Relaxed point defects in CdBeTe2 (Pna21)

Each is one defect in a periodic cell, named by the atoms that it adds and removes. Nearby atoms may have rearranged, and its site needn't be the most stable one. Unless it was free, the lattice is the bulk crystal's, which may come from another functional.

One interstitial Ag atom (AgBe12Cd12Te24), relaxed in r2SCAN+rVV10 with the lattice free:
49
Lattice="0.001 -8.6666 0.0053 -7.3317 0.0051 -7.0647 0.0185 0.0128 -21.2134" pbc="T T T"
Ag -5.492 -0.963 -25.72
Be -4.206 -7.588 -24.728
Cd -4.266 -3.334 -24.656
Te -6.564 -7.292 -23.943
Te -6.902 -3.466 -23.594
Te -3.175 -0.887 -23.623
Cd -2.995 -5.4 -21.195
Be -6.781 -3.249 -21.152
Be -3.147 -1.086 -21.171
Cd -6.682 -7.58 -21.144
Te -4.426 -3.059 -20.471
Te -0.794 -1.271 -20.498
Te -4.079 -7.769 -20.092
Te -0.405 -5.204 -20.091
Cd -4.313 -3.269 -17.66
Be -4.205 -7.561 -17.636
Be -0.556 -5.392 -17.628
Cd -0.69 -1.066 -17.603
Te -6.555 -7.38 -16.932
Te -2.899 -5.604 -16.927
Te -6.901 -3.442 -16.561
Te -3.259 -0.881 -16.562
Cd -6.679 -7.604 -14.121
Cd -3.024 -5.396 -14.111
Be -6.768 -3.229 -14.104
Be -3.105 -1.087 -14.102
Te -4.421 -3.036 -13.405
Te -0.753 -1.28 -13.404
Te -4.082 -7.784 -13.038
Te -0.429 -5.212 -13.021
Be -4.189 -7.584 -10.582
Be -0.53 -5.425 -10.58
Cd -4.293 -3.269 -10.596
Cd -0.63 -1.07 -10.594
Te -6.537 -7.385 -9.866
Te -2.874 -5.621 -9.933
Te -6.887 -3.459 -9.494
Te -3.225 -0.891 -9.507
Cd -2.937 -5.311 -7.139
Be -3.114 -1.072 -7.052
Cd -6.697 -7.59 -7.05
Be -6.801 -3.24 -7.037
Te -4.433 -3.044 -6.322
Te -0.768 -1.283 -6.331
Te -4.038 -7.689 -6.027
Te -0.37 -5.217 -5.959
Be -0.51 -5.435 -3.513
Cd -0.598 -1.079 -3.519
Te -2.863 -5.666 -2.795

One interstitial He atom (Be16Cd16HeTe32), relaxed in r2SCAN+rVV10 with the lattice free:
65
Lattice="-7.3284 -8.615 7.0393 -14.6663 -17.2298 -0.0097 14.6625 -0.0047 -14.0786" pbc="T T T"
Be -0.542 -14.014 -10.551
Cd 3.025 -11.853 -10.567
Be 6.79 -5.411 -10.555
Cd 10.38 -3.256 -10.564
Te 8.109 -7.358 -9.865
Te 0.775 -15.96 -9.844
Te -3.233 -18.112 -9.486
Te 0.432 -12.046 -9.49
Te 4.1 -9.492 -9.477
Te 7.794 -3.475 -9.461
Cd -6.756 -24.788 -7.08
Be -6.787 -20.461 -7.022
Be -3.128 -18.32 -7.034
Cd 0.646 -16.172 -7.039
Cd -3.033 -13.984 -7.047
Be 0.533 -11.846 -7.04
Be 4.196 -9.707 -7.025
Cd 4.294 -5.363 -7.044
Te -4.438 -20.272 -6.331
Te 2.878 -11.653 -6.326
Te -0.774 -9.909 -6.324
Te 6.557 -1.278 -6.329
Te -7.78 -22.419 -5.962
Te -4.098 -16.353 -5.96
Te -0.438 -13.809 -5.965
Te 3.233 -7.735 -5.956
Cd -7.968 -18.29 -3.533
Be -4.202 -16.142 -3.509
Be -7.867 -14.009 -3.512
Cd -4.294 -11.848 -3.525
Cd -0.578 -9.737 -3.497
Be 3.132 -7.527 -3.502
Be -0.527 -5.375 -3.498
Cd 3.04 -3.242 -3.529
Te -10.217 -22.81 -2.812
Te -6.55 -15.957 -2.809
Te -2.885 -14.193 -2.809
Te 0.791 -7.344 -2.798
Te -6.891 -12.038 -2.451
Te -3.206 -9.481 -2.458
Te -10.558 -18.108 -2.442
Te 0.448 -3.42 -2.434
Cd -14.017 -24.785 -0.007
Be -14.124 -20.451 0.009
Be -10.462 -18.308 0.017
Cd -6.689 -16.175 -0.003
Cd -10.356 -14.001 0.007
Be -6.789 -11.824 -0.001
Be -3.118 -9.695 -0.003
Cd -3.026 -5.362 -0.002
Te -11.776 -20.262 0.71
Te -4.442 -11.636 0.706
Te -8.114 -9.885 0.704
Te -0.794 -1.284 0.717
Te -15.098 -22.419 1.074
Te -11.512 -16.352 1.051
Te -7.748 -13.783 1.073
Te -4.092 -7.733 1.078
He -8.958 -16.158 2.317
Cd -15.302 -18.289 3.509
Be -11.551 -16.132 3.518
Cd -7.976 -9.687 3.507
Be -4.194 -7.53 3.533
Te -17.541 -22.815 4.234
Te -10.221 -14.177 4.233

One interstitial Li atom (Be16Cd16LiTe32), relaxed in r2SCAN+rVV10 with the lattice free:
65
Lattice="7.3118 8.7138 -6.9938 -14.6194 -17.443 -0.0143 -0.0062 17.4364 -13.9831" pbc="T T T"
Te -0.773 16.151 -20.303
Te 6.563 24.852 -20.261
Cd -7.932 7.633 -17.458
Be -4.195 9.8 -17.49
Cd -0.518 16.344 -17.507
Be 3.104 18.534 -17.482
Te -2.893 11.755 -16.779
Te 4.41 20.493 -16.792
Te -6.888 5.221 -16.431
Te 0.425 13.942 -16.402
Cd -10.393 3.286 -14
Be -6.769 5.487 -13.995
Be -3.124 7.61 -13.994
Cd 0.622 9.789 -13.989
Cd -3.012 11.967 -13.972
Be 0.553 14.173 -13.959
Be 4.198 16.333 -13.994
Cd -6.76 1.218 -13.893
Te -4.426 5.653 -13.296
Te -0.77 7.415 -13.318
Te 2.905 14.374 -13.287
Te 6.569 16.141 -13.301
Te -11.372 0.866 -12.941
Te -7.796 3.567 -12.903
Te -4.083 9.584 -12.93
Te -0.407 12.187 -12.91
Cd -11.586 -3.296 -10.489
Cd -7.924 -1.072 -10.475
Be -4.199 1.089 -10.501
Be -7.862 3.266 -10.464
Cd -4.28 5.417 -10.486
Cd -0.683 7.637 -10.529
Be 3.127 9.818 -10.485
Be -0.557 11.981 -10.467
Te -6.545 1.304 -9.81
Te -2.888 3.048 -9.813
Te 0.767 9.988 -9.759
Te 4.414 11.774 -9.789
Te -6.899 -3.491 -9.449
Te -10.547 -0.89 -9.448
Te 0.421 5.23 -9.44
Te -3.259 7.835 -9.437
Li 1.631 7.559 -8.177
Cd -6.671 -7.654 -6.988
Cd -10.353 -5.428 -6.994
Be -6.78 -3.265 -7.002
Be -3.123 -1.096 -6.993
Cd 0.634 1.073 -7.002
Cd -3.057 3.278 -6.999
Be 0.521 5.392 -6.956
Be 4.25 7.609 -6.976
Te -4.433 -3.057 -6.314
Te 2.908 5.631 -6.29
Te -11.399 -7.857 -5.968
Te -7.733 -5.251 -5.954
Te -4.085 0.876 -5.934
Te -0.444 3.451 -5.932
Cd -11.588 -12.001 -3.46
Be -7.859 -5.498 -3.522
Cd -4.246 -3.325 -3.519
Be -0.553 3.256 -3.484
Te -6.536 -7.426 -2.816
Te 0.767 1.308 -2.791
Te -3.181 -0.892 -2.461
Te -10.546 -9.592 -2.447

One interstitial H atom (Be16Cd16HTe32), relaxed in r2SCAN+rVV10 with the lattice free:
65
Lattice="7.3074 -8.6031 7.0589 14.5973 -17.2237 -0.0033 0 17.2211 -14.0994" pbc="T T T"
Cd 14.001 -1.026 -10.595
Be 10.436 1.104 -10.572
Cd 6.685 7.6 -10.594
Te 4.478 11.597 -9.868
Te 11.736 3.045 -9.806
Te 15.071 -3.37 -9.497
Te 11.41 -0.866 -9.512
Te 7.756 5.223 -9.49
Te 4.117 7.744 -9.461
Cd 18.944 -5.308 -7.13
Be 11.478 -1.075 -7.073
Cd 7.96 1.049 -7.084
Cd 15.259 -7.546 -6.967
Be 15.158 -3.192 -7.041
Cd 11.611 3.285 -6.986
Be 7.864 5.409 -7.038
Be 4.187 7.541 -7.025
Te 10.208 -3.038 -6.317
Te 13.834 -1.245 -6.334
Te 2.891 5.587 -6.313
Te 6.546 7.362 -6.332
Te 17.876 -7.679 -5.955
Te 14.179 -5.149 -5.954
Te 10.529 0.871 -5.986
Te 6.907 3.437 -5.967
H 8.96 -1.057 -4.304
Be 9.673 0.05 -3.863
Cd 6.882 -0.996 -3.554
Cd 17.633 -11.827 -3.521
Cd 13.972 -9.656 -3.503
Be 10.435 -7.518 -3.526
Be 14.089 -5.347 -3.508
Cd 10.35 -3.227 -3.492
Be 3.162 1.08 -3.504
Be 6.771 3.307 -3.519
Te 15.393 -7.31 -2.822
Te 11.755 -5.585 -2.789
Te 4.437 3.065 -2.809
Te 8.07 1.444 -2.677
Te 4.187 -0.869 -2.451
Te 15.071 -11.998 -2.405
Te 11.376 -9.485 -2.442
Te 7.75 -3.439 -2.395
Cd 15.245 -16.13 0.005
Cd 18.908 -13.959 -0.011
Be 15.163 -11.801 0.046
Be 11.487 -9.681 0.004
Cd 7.951 -7.528 0.008
Cd 11.621 -5.346 0.011
Be 7.854 -3.228 0.035
Be 4.214 -1.067 -0.004
Te 10.188 -11.629 0.735
Te 13.816 -9.858 0.716
Te 2.891 -2.998 0.745
Te 6.551 -1.268 0.754
Te 17.844 -16.326 1.084
Te 14.187 -13.769 1.121
Te 10.541 -7.71 1.098
Te 6.898 -5.172 1.134
Cd 10.363 -11.815 3.543
Cd 17.712 -20.524 3.561
Be 14.077 -13.978 3.569
Be 6.784 -5.33 3.597
Te 15.402 -15.924 4.26
Te 8.121 -7.308 4.267

One interstitial O atom (Be16Cd16OTe32), relaxed in r2SCAN+rVV10 with the lattice free:
65
Lattice="7.3691 -8.5894 7.0159 -14.7417 -0.0234 -14.057 0.0392 17.1818 -14.0692" pbc="T T T"
Cd -11.629 13.913 -24.644
Te -10.605 16.287 -23.555
Cd -10.383 11.785 -21.119
Te -11.463 9.418 -20.039
Te -7.799 11.962 -20.012
Cd -8.065 7.284 -17.725
Cd -11.712 5.322 -17.6
Be -4.077 9.785 -17.586
Be -8.132 11.844 -17.573
Cd -4.282 13.806 -17.604
O -5.335 10.438 -17.13
Te -7.112 9.801 -16.754
Te -6.863 5.086 -16.536
Te -10.586 7.684 -16.505
Te -3.258 16.245 -16.538
Cd -6.691 0.998 -14.108
Cd -10.386 3.193 -14.094
Be -6.803 5.334 -14.084
Be -3.118 7.487 -14.104
Cd -2.984 11.815 -14.138
Te -4.445 5.542 -13.415
Te -0.763 7.297 -13.385
Te -4.131 9.467 -13.057
Te -11.446 0.828 -13.02
Te -7.761 3.368 -13.034
Te -0.39 11.978 -13.021
Cd -8.057 -1.094 -10.576
Be -4.234 1.037 -10.573
Be -7.755 3.233 -10.575
Cd -4.331 5.459 -10.623
Cd -0.572 7.462 -10.58
Be 3.175 9.643 -10.575
Be -0.506 11.756 -10.571
Te -6.562 1.21 -9.869
Te -3.056 3.072 -9.855
Te 0.822 9.815 -9.874
Te -6.934 -3.444 -9.48
Te 0.472 5.078 -9.497
Te -3.172 7.739 -9.519
Be 4.232 7.475 -7.075
Cd -6.681 -7.56 -7.027
Be -6.85 -3.249 -7.023
Be -3.152 -1.142 -7.025
Cd -3.059 3.226 -7.035
Be 0.555 5.346 -7.046
Cd 0.569 1.002 -6.915
Te 2.917 5.527 -6.355
Te 6.612 7.294 -6.435
Te -4.487 -3.085 -6.34
Te -0.81 -1.364 -6.305
Te -4.121 0.841 -5.976
Te -0.465 3.418 -5.941
Be 3.161 1.092 -3.566
Cd -0.685 -1.065 -3.499
Be -0.541 3.197 -3.492
Te 4.499 3.03 -2.855
Te -2.661 -5.527 -2.841
Te 0.803 1.251 -2.814
Te 0.51 -3.389 -2.471
Be 4.252 -1.088 -0.053
Cd 0.648 -7.567 -0.045
Be 0.564 -3.243 -0.024
Te 2.908 -3.022 0.683
Te 6.603 -1.295 0.668
Te 4.47 -5.597 4.206

One interstitial N atom (Be16Cd16NTe32, net moment 1 μB), relaxed in r2SCAN+rVV10 with the lattice free:
65
Lattice="-7.3083 -8.5493 -6.9356 -14.6293 0.1623 -14.057 0.079 -17.1093 -13.9405" pbc="T T T"
Be -18.712 -24.457 -31.401
Be -17.704 -18.073 -27.964
Te -15.341 -18.213 -27.269
Te -14.968 -22.129 -26.864
Te -18.648 -16.078 -26.91
Cd -15.224 -18.053 -24.462
Be -11.432 -24.54 -24.397
Cd -11.538 -20.265 -24.442
Be -18.763 -15.934 -24.449
Te -10.129 -22.594 -23.659
Te -13.756 -15.771 -23.696
Te -17.507 -13.978 -23.684
Te -10.434 -17.887 -23.426
Te -21.461 -11.801 -23.408
Te -14.126 -20.391 -23.336
Be -15.108 -13.812 -23.284
N -14.555 -12.526 -22.605
Be -14.27 -11.929 -21.175
Be -10.373 -18.11 -20.97
Cd -10.279 -13.748 -20.954
Be -17.716 -9.465 -20.973
Cd -13.93 -16.051 -20.887
Te -11.796 -11.461 -20.419
Te -15.369 -9.76 -20.403
Te -8.018 -18.254 -20.343
Te -11.322 -16.145 -19.869
Te -18.704 -7.499 -19.917
Te -7.638 -22.114 -19.798
Te -15.11 -13.75 -19.762
Cd -3.802 -20.36 -17.597
Cd -8.034 -17.849 -17.556
Cd -11.598 -11.706 -17.616
Cd -15.252 -9.537 -17.596
Be -7.78 -13.794 -17.471
Be -15.093 -5.237 -17.542
Be -11.468 -15.967 -17.413
Te -6.584 -20.219 -17.079
Te -13.812 -7.202 -16.855
Te -10.14 -14.006 -16.781
Te -17.421 -5.449 -16.765
Te -6.454 -15.713 -16.723
Te -10.504 -9.358 -16.46
Te -3.112 -17.936 -16.366
Te -14.164 -11.868 -16.435
Cd -13.99 -7.37 -14.056
Be -10.387 -9.567 -14.008
Be -14.083 -3.048 -14.009
Cd -6.63 -16.115 -13.92
Cd -2.926 -13.853 -13.906
Be -6.725 -11.729 -13.94
Cd -10.402 -5.247 -13.938
Te -4.372 -11.511 -13.254
Te -11.744 -2.855 -13.303
Te -8.064 -9.803 -13.233
Te -7.692 -13.715 -12.875
Te -11.431 -7.649 -12.902
Cd -4.23 -11.786 -10.447
Cd -7.885 -9.572 -10.426
Be -7.863 -5.336 -10.413
Te -6.493 -7.236 -9.698
Te -3.21 -9.392 -9.381
Be -6.772 -3.136 -7.061
Cd -2.974 -5.341 -7.039
Cd -6.697 -7.432 -6.876
Te -4.374 -2.97 -6.413

One interstitial F atom (Be16Cd16FTe32), relaxed in r2SCAN+rVV10 with the lattice free:
65
Lattice="7.3083 8.5989 -7.0515 -14.6299 -17.2108 -0.03 -0.0372 17.2183 -14.1169" pbc="T T T"
Te -0.831 15.935 -20.452
Te 6.501 24.57 -20.472
Cd -8.021 7.547 -17.703
Be -4.258 9.725 -17.617
Cd -0.696 16.171 -17.649
Be 3.08 18.297 -17.627
Te -2.888 11.66 -16.926
Te 4.395 20.254 -16.904
Te -6.924 5.208 -16.576
Te 0.392 13.805 -16.563
Te -3.275 7.753 -16.549
Te 4.029 16.355 -16.518
Cd -6.776 0.996 -14.093
Cd -10.359 3.27 -14.129
Be -6.816 5.405 -14.127
Be -3.155 7.547 -14.099
Cd 0.616 9.667 -14.132
Cd -3.014 11.887 -14.097
Be 0.502 14.011 -14.11
Be 4.179 16.201 -14.054
Te -4.473 5.598 -13.398
Te -0.808 7.344 -13.39
Te 2.841 14.227 -13.389
Te 6.48 15.888 -13.411
Te -7.764 3.434 -13.055
Te -11.464 0.935 -13.021
Te -4.116 9.494 -13.006
Te -0.415 12.034 -13.009
Cd -8.027 -1.01 -10.696
Cd -11.637 -3.208 -10.617
Be -4.223 1.099 -10.598
Be -7.877 3.238 -10.61
Cd -4.32 5.39 -10.59
Cd -0.704 7.628 -10.583
Be 3.09 9.692 -10.578
Be -0.556 11.845 -10.562
Te -6.569 1.288 -9.881
Te -2.904 3.049 -9.89
Te 4.394 11.652 -9.861
Te 0.755 9.908 -9.829
Te 0.357 5.223 -9.59
Te -6.943 -3.377 -9.525
Be 1.208 4.396 -7.436
Cd -6.678 -7.526 -7.084
Cd -10.388 -5.335 -7.092
Be -6.803 -3.204 -7.08
Be -3.132 -1.063 -7.057
Cd 0.619 1.075 -7.053
Cd -3.061 3.291 -7.088
Be 4.197 7.577 -7.057
Te -4.452 -3.018 -6.365
Te 2.966 5.653 -6.253
Te -11.444 -7.692 -6
Te -7.789 -5.173 -6.028
Te -4.105 0.902 -5.98
Te -0.512 3.427 -5.931
Be -7.852 -5.375 -3.586
Cd -4.336 -3.27 -3.557
Cd -11.638 -11.841 -3.5
Be -0.557 3.234 -3.503
Te -6.595 -7.361 -2.845
Te 0.764 1.287 -2.801
Te -10.557 -9.459 -2.454
Te -3.258 -0.879 -2.457
F -5.358 -5.384 -0.854

One interstitial B atom (BBe16Cd16Te32, net moment 1 μB), relaxed in r2SCAN+rVV10 with the lattice free:
65
Lattice="7.3149 8.5779 7.0811 0.0443 -17.2143 -14.1367 14.6052 17.1925 -0.02" pbc="T T T"
Cd 10.338 -3.258 -10.65
Cd 3.026 -11.863 -10.629
Be 6.773 -5.405 -10.626
Be 14.084 3.162 -10.617
Te 8.119 -7.343 -9.922
Te 15.4 1.203 -9.92
Te 4.131 -9.52 -9.507
Te 7.751 -3.447 -9.531
Te 11.409 -0.905 -9.53
Te 15.043 5.133 -9.54
Cd 7.962 -7.577 -7.109
Cd 4.301 -5.337 -7.121
Be 7.864 -3.277 -7.07
Be 11.578 -1.151 -7.075
Cd 15.375 1.045 -7.096
Cd 11.558 3.238 -7.064
Be 15.095 5.352 -7.074
Be 18.771 7.499 -7.059
Te 10.217 -3.07 -6.361
Te 6.513 -1.35 -6.353
Te 17.412 5.592 -6.356
Te 13.761 7.269 -6.343
Te 6.887 -5.232 -5.984
Te 10.618 0.79 -5.977
Te 14.175 3.362 -6.005
Te 17.88 9.494 -5.969
Cd 3.093 -3.26 -3.585
Cd 10.289 5.332 -3.65
Be 14.014 11.811 -3.591
Cd 6.673 -1.125 -3.541
Be 10.448 1.008 -3.497
Cd 13.959 7.487 -3.535
Be 17.751 9.654 -3.515
Be 6.799 3.05 -3.204
Te 11.727 3.005 -2.85
Te 15.374 9.857 -2.846
Te 19.056 11.594 -2.803
Te 8.138 1.099 -2.611
Te 15.059 13.799 -2.645
Te 4.079 -0.863 -2.493
Te 11.358 7.695 -2.491
Te 7.754 5.14 -2.383
Be 15.034 14.089 -0.257
Cd 15.369 9.391 -0.093
Cd 11.676 12.055 -0.136
Be 18.766 16.1 -0.053
Cd 4.262 3.223 -0.018
Be 7.876 5.373 0.047
Be 11.489 7.55 -0.026
Cd 7.964 0.949 0.182
B 13.742 12.784 0.288
Te 17.428 14.181 0.614
Te 10.22 5.581 0.706
Te 6.567 7.335 0.673
Te 13.758 15.928 0.702
Te 10.632 9.598 1.012
Te 17.788 18.047 1.028
Te 6.867 3.385 1.066
Te 14.956 11.653 1.608
Cd 6.644 7.563 3.465
Be 10.431 9.677 3.48
Cd 13.96 16.048 3.53
Be 17.694 18.231 3.486
Te 11.719 11.617 4.247
Te 18.982 20.188 4.152

One interstitial C atom (Be16CCd16Te32), relaxed in r2SCAN+rVV10 with the lattice free:
65
Lattice="7.3416 -8.6178 -7.0439 -14.7237 17.2177 -0.0203 14.7225 0.0154 -14.0657" pbc="T T T"
Be 17.828 -7.482 -17.621
Be 10.497 1.077 -17.629
Cd 6.671 7.552 -17.64
Cd 14.078 -0.985 -17.234
Te 11.833 2.998 -16.873
Te 4.463 11.64 -16.882
Te 7.741 5.193 -16.572
Te 4.046 7.716 -16.632
Te 15.23 -3.432 -16.512
Te 11.402 -0.909 -16.513
Be 6.79 5.399 -14.354
Be 4.134 7.388 -14.199
Cd 8.033 1.114 -14.136
Cd 11.788 3.268 -14.052
C 5.623 6.612 -14.088
Cd 0.749 9.666 -14.101
Cd 4.316 11.841 -14.084
Be 0.569 13.994 -14.071
Be 11.557 -1.092 -14.049
Te 10.245 -3.049 -13.364
Te 13.934 -1.269 -13.386
Te 2.814 5.473 -13.367
Te 10.612 0.905 -13.02
Te 6.872 3.419 -12.991
Te 7.202 7.521 -13.036
Te 3.344 9.424 -13.026
Te -0.419 12.016 -13.043
Cd 10.361 -3.295 -10.559
Cd 6.718 -1.028 -10.573
Cd 2.997 5.332 -10.566
Cd -0.662 7.56 -10.564
Be -0.553 11.846 -10.601
Be 10.524 -7.538 -10.521
Be 3.138 1.053 -10.525
Be 6.789 3.265 -10.524
Te 8.142 1.313 -9.859
Te 0.793 9.902 -9.893
Te 4.445 3.026 -9.825
Te -2.89 11.631 -9.84
Te 7.764 -3.406 -9.462
Te 0.409 5.185 -9.468
Te -3.261 7.695 -9.473
Te 4.138 -0.891 -9.449
Cd 0.789 1.368 -7.074
Be 4.303 -1.162 -6.98
Cd 4.357 3.24 -7.02
Be 0.545 5.454 -7.021
Be -3.13 7.475 -7.017
Cd -6.703 9.648 -7.025
Cd -3.075 11.76 -7.017
Be -6.868 13.982 -7.023
Te 3.006 -3.091 -6.408
Te -4.469 5.537 -6.283
Te -0.758 7.407 -6.339
Te -8.067 15.985 -6.328
Te 3.313 0.857 -5.927
Te -0.483 3.537 -5.933
Te -4.133 9.411 -5.928
Te -7.747 12 -5.931
Cd 3.109 -3.244 -3.659
Be -0.55 3.25 -3.489
Be -7.901 11.819 -3.487
Cd -4.288 5.353 -3.443
Te 0.831 1.343 -2.762
Te -6.579 9.854 -2.807

One interstitial P atom (Be16Cd16PTe32, net moment 1 μB), relaxed in r2SCAN+rVV10 with the lattice free:
65
Lattice="-7.3982 -8.5792 7.05 -14.8479 -17.1169 -0.0025 14.8661 -0.018 -14.0485" pbc="T T T"
Be -0.381 -13.882 -10.607
Cd 2.995 -11.629 -10.601
Cd 10.513 -3.255 -10.579
Be 6.903 -5.34 -10.546
Te 0.82 -15.879 -9.858
Te 8.241 -7.289 -9.848
Te -3.041 -18.136 -9.466
Te 0.455 -11.904 -9.5
Te 7.889 -3.338 -9.52
Te 4.212 -9.402 -9.426
Be -6.875 -20.333 -7.062
Cd -3.022 -13.917 -7.076
Cd -6.715 -24.711 -7.049
Be -3.083 -18.245 -7.006
Cd 0.682 -16.095 -7.047
Be 0.552 -11.792 -7.048
Be 4.264 -9.664 -6.978
Cd 4.378 -5.376 -6.987
Cd -6.733 -16.228 -6.665
Te -4.511 -20.139 -6.355
Te -0.864 -9.899 -6.414
Te 2.918 -11.611 -6.323
Te 6.544 -1.355 -6.311
Te -7.81 -22.327 -6.011
Te -0.425 -13.747 -5.959
Te -4.026 -16.278 -5.857
Te 3.249 -7.721 -5.873
Cd -4.364 -11.849 -3.599
Cd -0.83 -9.715 -3.597
Cd -8.138 -18.159 -3.488
Be -7.986 -13.954 -3.507
P -0.247 -7.245 -3.455
Cd 3.015 -3.37 -3.515
Be -4.188 -16.034 -3.416
Be 3.574 -7.598 -3.433
Te -10.072 -22.651 -2.839
Te -6.606 -15.879 -2.752
Te -2.856 -14.085 -2.758
Te -10.774 -18.044 -2.499
Te -6.938 -12.008 -2.486
Te 0.355 -3.457 -2.524
Te -3.393 -9.465 -2.447
Te 1.699 -6.869 -2.118
Be -14.343 -20.396 -0.061
Be -10.626 -18.26 -0.053
Cd -10.589 -13.905 -0.076
Be -6.877 -11.746 -0.047
Be -3.224 -9.691 -0.002
Cd -3.081 -5.342 -0.032
Cd -6.805 -16.096 0.121
Te -11.962 -20.212 0.642
Te -4.527 -11.645 0.721
Te -8.201 -9.821 0.704
Te -0.811 -1.309 0.659
Te -7.979 -13.661 0.951
Te -4.185 -7.709 1.039
Te -15.327 -22.341 1.074
Te -11.585 -16.289 1.052
Cd -15.355 -18.239 3.441
Be -8.322 -13.847 3.389
Be -11.718 -16.047 3.511
Cd -8.052 -9.619 3.521
Be -4.276 -7.513 3.492
Te -17.773 -22.701 4.185
Te -10.589 -13.985 4.199
